Relaxed surfaces of Ba2YCu3O7 (Pmmm)

Miller indices refer to the conventional cell with roughly a = 3.8 Å, b = 3.9 Å, c = 11.6 Å. A slab's termination, or an adsorbate's site, needn't be the most stable one. Unless it was free, the lattice is the bulk crystal's, which may come from another functional.

A (001) slab (4 Ba, 6 Cu, 14 O and 2 Y atoms), relaxed in r2SCAN with the first 10 atoms held:
26
Lattice="5.4364 0 0 -0.069 5.4359 0 0 0 25.4308" pbc="T T F"
O 2.718 0 11.868
O -0.034 2.718 11.868
Ba 0 0 12.137
Ba 2.684 2.718 12.137
Cu 2.718 0 14.144
Cu -0.034 2.718 14.144
O 1.342 1.359 14.414
O 4.06 1.359 14.416
O 1.307 4.077 14.416
O 4.026 4.077 14.414
Ba 0 0 8.078
O 2.718 0 8.087
O -0.034 2.718 8.087
Ba 2.684 2.718 8.078
Cu 2.718 0 10.008
O 1.342 1.359 9.966
Cu -0.034 2.718 10.008
O 4.026 4.077 9.966
Y 0 0 15.938
Y 2.684 2.718 15.938
O 1.342 1.359 17.234
O 4.06 1.359 17.212
O 1.307 4.077 17.212
O 4.026 4.077 17.234
Cu 2.718 0 17.534
Cu -0.034 2.718 17.534

A (112) slab (20 Ba, 30 Cu, 70 O and 10 Y atoms), relaxed in r2SCAN:
130
Lattice="5.4364 0 0 0.138 25.6898 0 0 0 29.1423" pbc="T T F"
Cu 0.328 13.312 8.546
O 0.225 15.159 8.53
Cu 0.171 0.468 8.603
Ba 2.827 2.183 8.71
O 0.032 2.286 8.717
Ba 2.984 14.815 8.743
O 1.46 11.905 8.817
O 1.52 24.795 8.845
O 1.637 4.339 8.897
O 4.194 12.427 9.144
O 4.266 25.129 9.083
Cu 5.506 16.703 9.575
Cu 0.065 3.987 9.664
Y 5.387 10.538 9.891
Y 5.511 23.379 9.9
O 0.4 18.317 10.222
Ba 2.66 6.208 10.25
Cu 2.695 11.964 10.267
Cu 2.798 24.841 10.259
O 5.423 5.647 10.352
O 1.232 8.738 10.394
O 4.081 8.755 10.38
Ba 2.887 19.084 10.422
O 1.382 21.55 10.405
O 4.219 21.554 10.397
O 3.974 16.317 10.686
O 4.141 3.339 10.878
O 2.563 1.306 11.219
O 2.596 14.159 11.188
Ba 5.349 1.055 11.443
Cu 5.366 7.987 11.427
O 1.279 11.338 11.517
Ba 5.386 13.894 11.451
Cu 5.517 20.848 11.459
O 1.409 24.156 11.533
O 3.997 11.325 11.574
O 4.12 24.154 11.575
Cu 2.638 2.994 12.004
Cu 2.662 15.841 11.986
Y 2.649 9.395 12.086
Y 2.778 22.278 12.109
O 2.653 4.709 12.729
O 1.247 7.552 12.697
O 4.03 7.559 12.692
O 1.394 20.378 12.703
O 4.166 20.35 12.676
O 2.768 17.536 12.759
Ba 5.361 4.907 12.886
Cu 5.366 10.93 12.908
Ba 5.493 17.755 12.882
Cu 5.483 23.775 12.921
O 1.344 2.388 13.342
O 1.34 15.229 13.338
Ba 2.66 12.721 13.735
Ba 2.761 25.581 13.729
Cu 2.625 6.652 13.764
Cu 2.753 19.514 13.805
O 5.365 0.11 13.881
O 5.405 12.957 13.866
O 1.29 10.104 13.979
O 3.99 10.109 14.003
O 1.41 22.94 13.995
O 4.102 22.921 14.004
Cu 5.333 1.822 14.571
Y 5.338 8.241 14.557
Cu 5.402 14.666 14.571
Y 5.466 21.092 14.585
O 1.265 6.412 15.139
O 3.957 6.393 15.147
O 1.378 19.224 15.139
O 4.078 19.229 15.164
O 5.3 3.533 15.261
Cu 2.614 9.819 15.337
O 5.399 16.376 15.276
Ba 2.607 3.752 15.413
Ba 2.707 16.612 15.407
Cu 2.742 22.681 15.378
O 3.885 1.255 15.8
O 4.027 14.104 15.805
Cu 5.32 5.557 16.221
Cu 5.438 18.403 16.235
Ba 5.311 11.578 16.261
Ba 5.443 24.425 16.257
O 3.974 8.955 16.44
O 2.599 11.797 16.383
O 1.337 21.773 16.45
O 4.121 21.781 16.445
O 2.715 24.624 16.413
O 1.202 8.983 16.466
Y 2.59 7.054 17.033
Cu 2.591 0.649 17.139
Y 2.719 19.938 17.057
Cu 2.705 13.492 17.157
O 1.247 5.179 17.567
O 3.958 5.177 17.609
O 1.371 18.008 17.568
O 4.088 17.995 17.626
Ba 5.317 2.588 17.699
Cu 5.287 8.485 17.683
Ba 5.418 15.439 17.691
Cu 5.438 21.346 17.715
O 2.667 2.337 17.924
O 2.771 15.174 17.954
O 1.088 0.304 18.264
O 1.393 13.016 18.456
O 1.148 7.779 18.746
O 3.985 7.782 18.737
Ba 2.48 10.249 18.72
O 4.135 20.595 18.748
O 1.287 20.578 18.763
O 5.381 23.685 18.79
Cu 2.569 4.492 18.883
O 4.967 11.016 18.921
Cu 2.672 17.369 18.875
Ba 2.707 23.124 18.892
Y 5.293 5.954 19.243
Y 5.417 18.795 19.251
Cu 5.303 25.346 19.478
Cu 5.298 12.629 19.567
O 1.174 16.906 19.998
O 1.101 4.204 20.059
O 3.73 24.994 20.245
O 3.847 4.538 20.298
O 3.908 17.428 20.325
O 5.198 1.357 20.426
Ba 2.402 1.46 20.433
Ba 2.384 14.518 20.399
Cu 5.058 3.175 20.54
O 5.142 14.174 20.612
Cu 5.039 16.02 20.597
